Relaxed structures from a DFT study of the aqueous equilibrium [VOF2(H2O)3] + F⁻ ⇌ [VOF3(H2O)]⁻ + 2 H2O

They can include metastable forms and fragments. Learned potentials proposed many of the starting structures.

A dissolved species (3 F, 2 H, 2 O and 1 V atoms, charge -1, doublet), relaxed in B3LYP-D4 in a continuum of water:
8
pbc="F F F"
V -0.407 -0.61 -0.045
F 1.117 -1.211 0.862
F -1.688 0.714 0.288
F -1.435 -1.797 0.987
O 0.818 1.082 -0.397
O -0.504 -1.196 -1.535
H 0.411 1.942 -0.199
H 1.687 1.076 0.038

A dissolved species (3 F, 4 H, 3 O and 1 V atoms, charge -1, doublet), relaxed in B3LYP-D4 in a continuum of water:
11
pbc="F F F"
V -0.988 -0.023 -0.125
F -0.427 -1.753 -0.666
F -0.674 1.65 0.719
F -1.693 -0.729 1.475
O 0.425 0.663 -1.567
O 1.188 -0.338 1.069
O -2.305 0.241 -1.006
H 1.168 0.154 1.905
H 1.289 -1.266 1.331
H 0.964 1.417 -1.275
H 1.053 -0.017 -1.859

A dissolved species (3 F, 1 O and 1 V atoms, charge -1, doublet), relaxed in B3LYP-D4 in a continuum of water:
5
pbc="F F F"
V 0.113 -0.107 0.075
F -1.226 -0.488 1.259
F -0.87 0.473 -1.37
F 0.975 1.446 0.507
O 1.008 -1.324 -0.47

A dissolved species (3 F, 2 H, 2 O and 1 V atoms, charge -1, doublet), relaxed in B3LYP-D4 in a continuum of water:
8
pbc="F F F"
V 0.183 -0.167 -0.238
F 1.296 1.325 -0.398
F 1.124 -1.032 -1.483
F -0.952 -1.637 -0.044
O 0.556 -0.257 1.535
O -1.24 0.885 -0.637
H -2.084 0.406 -0.569
H 1.118 0.478 1.835

A dissolved species (3 F, 4 H, 3 O and 1 V atoms, charge -1, doublet), relaxed in B3LYP-D4 in a continuum of water:
11
pbc="F F F"
V -0.205 0.225 -0.203
F -1.556 -0.564 0.74
F -0.798 1.891 0.542
F 1.4 1.043 -0.507
O 0.856 -0.241 1.728
O 0.429 -1.418 -0.821
O -1.077 0.637 -1.751
H 0.249 -0.282 2.485
H 0.176 -1.696 -1.715
H -0.999 -0.014 -2.468
H 1.525 0.42 1.97

A dissolved species with 12 outer waters (3 F, 26 H, 14 O and 1 V atoms, charge -1, doublet), relaxed in B3LYP-D4 in a continuum of water:
44
pbc="F F F"
V 0.974 -1.729 -0.48
F 2.795 -2.088 -0.86
F 0.746 -3.583 -0.351
F 1.096 -0.41 -1.835
O 0.985 -1.044 0.974
O -1.002 -1.695 -0.968
H -1.659 -2.185 -0.394
H -1.385 -0.793 -1.114
O 3.316 0.451 1.738
H 3.805 0.323 0.892
H 2.508 -0.084 1.609
O -2.88 -1.245 2.727
H -3.736 -0.84 2.936
H -2.324 -0.508 2.367
O 2.396 2.936 0.905
H 2.702 2.088 1.305
H 1.466 3.046 1.204
O -1.242 0.613 1.546
H -0.435 0.068 1.427
H -1.631 0.652 0.641
O -2.084 0.797 -1.12
H -3.025 0.971 -1.268
H -1.605 1.665 -1.253
O -1.097 -5.066 1.011
H -1.819 -4.406 0.942
H -0.363 -4.619 0.542
O 4.401 0.062 -0.818
H 3.826 -0.73 -0.933
H 3.949 0.766 -1.311
O 1.929 2.182 -1.709
H 2.152 2.415 -0.774
H 1.685 1.234 -1.692
O -0.323 3.19 1.48
H -0.701 3.757 2.169
H -0.683 2.282 1.638
O -0.689 3.077 -1.307
H 0.227 2.805 -1.556
H -0.617 3.28 -0.349
O -0.755 0.184 -3.779
H -1.459 0.418 -3.151
H -0.024 -0.071 -3.181
O -2.81 -2.892 0.589
H -2.928 -2.304 1.384
H -3.685 -2.967 0.179

A dissolved species with 12 outer waters (3 F, 26 H, 14 O and 1 V atoms, charge -1, doublet), relaxed in B3LYP-D4 in a continuum of water:
44
pbc="F F F"
V 0.219 1.179 -1.984
F 2.011 1.649 -2.399
F 0.533 -0.423 -2.935
F -0.253 2.914 -2.418
O 0.277 0.941 -0.387
O -1.759 0.794 -2.337
H -2.103 -0.125 -2.15
H -2.365 1.407 -1.83
O 2.187 -2.172 -1.499
H 1.614 -1.647 -2.093
H 1.717 -2.129 -0.636
O -3.287 2.321 -0.734
H -2.962 1.945 0.116
H -4.231 2.103 -0.766
O -2.125 -1.774 0.876
H -2.217 -0.825 1.121
H -1.146 -1.886 0.841
O 0.655 -1.615 0.767
H 0.571 -0.702 0.422
H 0.87 -1.506 1.726
O -2.77 -1.614 -1.727
H -3.735 -1.651 -1.815
H -2.577 -1.727 -0.753
O 1.545 2.294 1.739
H 2.31 1.668 1.776
H 1.065 1.996 0.94
O 3.527 0.379 1.653
H 3.627 0.269 0.67
H 3.017 -0.397 1.934
O -0.242 1.267 3.487
H -0.33 1.79 4.298
H 0.439 1.734 2.929
O 0.963 -1.222 3.468
H 1.85 -1.132 3.846
H 0.547 -0.333 3.573
O 3.783 0.077 -1.054
H 3.207 0.716 -1.529
H 3.332 -0.786 -1.209
O -0.984 -2.62 -3.624
H -0.378 -1.865 -3.491
H -1.697 -2.426 -2.979
O -1.961 0.987 1.298
H -1.188 0.986 0.692
H -1.555 1.163 2.176

A dissolved species with 12 outer waters (3 F, 28 H, 15 O and 1 V atoms, charge -1, doublet), relaxed in B3LYP-D4 in a continuum of water:
47
pbc="F F F"
V -1.195 -0.261 -1.193
F -0.171 -1.813 -1.746
F -1.567 1.337 -0.24
F -1.817 -1.258 0.339
O -0.041 0.873 -2.445
O 0.811 -0.094 0.203
O -2.479 -0.4 -2.144
H 0.652 0.273 1.108
H 1.162 -0.998 0.35
H 0.249 1.781 -2.142
H 0.783 0.483 -2.856
O -4.684 1.354 -2.026
H -5.355 0.977 -2.615
H -3.93 0.73 -2.084
O -2.06 -0.266 2.853
H -2.056 -0.57 1.917
H -1.887 -1.089 3.368
O 1.069 3.19 -1.698
H 0.535 3.5 -0.924
H 1.835 2.708 -1.321
O -0.681 3.805 0.307
H -0.267 3.776 1.201
H -1.062 2.908 0.172
O 0.48 3.602 2.823
H 0.477 2.613 2.854
H 1.417 3.848 2.79
O -1.334 -2.666 4.059
H -2.052 -3.2 4.43
H -1.149 -3.064 3.169
O 2.927 1.226 -0.912
H 3.694 1.213 -0.321
H 2.207 0.737 -0.437
O 0.364 0.87 2.73
H 0.932 0.413 3.368
H -0.549 0.485 2.861
O 1.705 -2.583 -3.515
H 2.243 -3.239 -3.046
H 0.968 -2.372 -2.899
O 2.332 0.104 -3.406
H 2.766 0.363 -2.565
H 2.304 -0.879 -3.419
O 1.444 -2.825 0.147
H 2.288 -3.186 -0.163
H 0.913 -2.649 -0.661
O -0.919 -3.518 1.498
H 0.011 -3.497 1.192
H -1.31 -2.739 1.04

A dissolved species with 12 outer waters (3 F, 28 H, 15 O and 1 V atoms, charge -1, doublet), relaxed in B3LYP-D4 in a continuum of water:
47
pbc="F F F"
V -0.987 0.245 -0.031
F -1.384 -1.595 -0.367
F -0.294 1.779 0.791
F -2.49 0.37 1.131
O 0.93 -0.094 -0.755
O -0.016 -0.77 1.801
O -1.576 0.887 -1.417
H 0.444 -0.122 2.38
H 0.656 -1.452 1.562
H 1.454 0.74 -0.879
H 0.993 -0.607 -1.601
O 1.845 -2.727 1.193
H 2.731 -2.346 1.277
H 1.796 -3.048 0.261
O 2.552 2.782 1.69
H 2.418 2.617 0.727
H 3.511 2.734 1.822
O 1.069 1.211 3.396
H 1.628 1.009 4.161
H 1.619 1.775 2.796
O 0.975 -1.554 -3.024
H 0.073 -1.31 -3.366
H 1.607 -1.274 -3.702
O -1.527 -0.742 -3.652
H -1.597 -0.189 -4.445
H -1.61 -0.116 -2.895
O -4.138 1.924 -1.771
H -4.054 2.519 -2.531
H -3.234 1.563 -1.643
O 1.559 -3.683 -1.387
H 2.237 -4.251 -1.783
H 1.378 -2.972 -2.048
O 2.165 2.288 -1.04
H 2.927 2.363 -1.633
H 1.401 2.704 -1.52
O -1.772 1.355 3.568
H -0.794 1.407 3.524
H -2.038 1.04 2.675
O -0.133 3.141 -2.232
H -0.689 2.361 -2.004
H -0.11 3.157 -3.2
O -2.197 -0.798 5.232
H -2.863 -0.518 5.877
H -2.069 -0.011 4.646
O -1.038 -4.251 -0.432
H -1.234 -3.29 -0.366
H -0.125 -4.254 -0.786
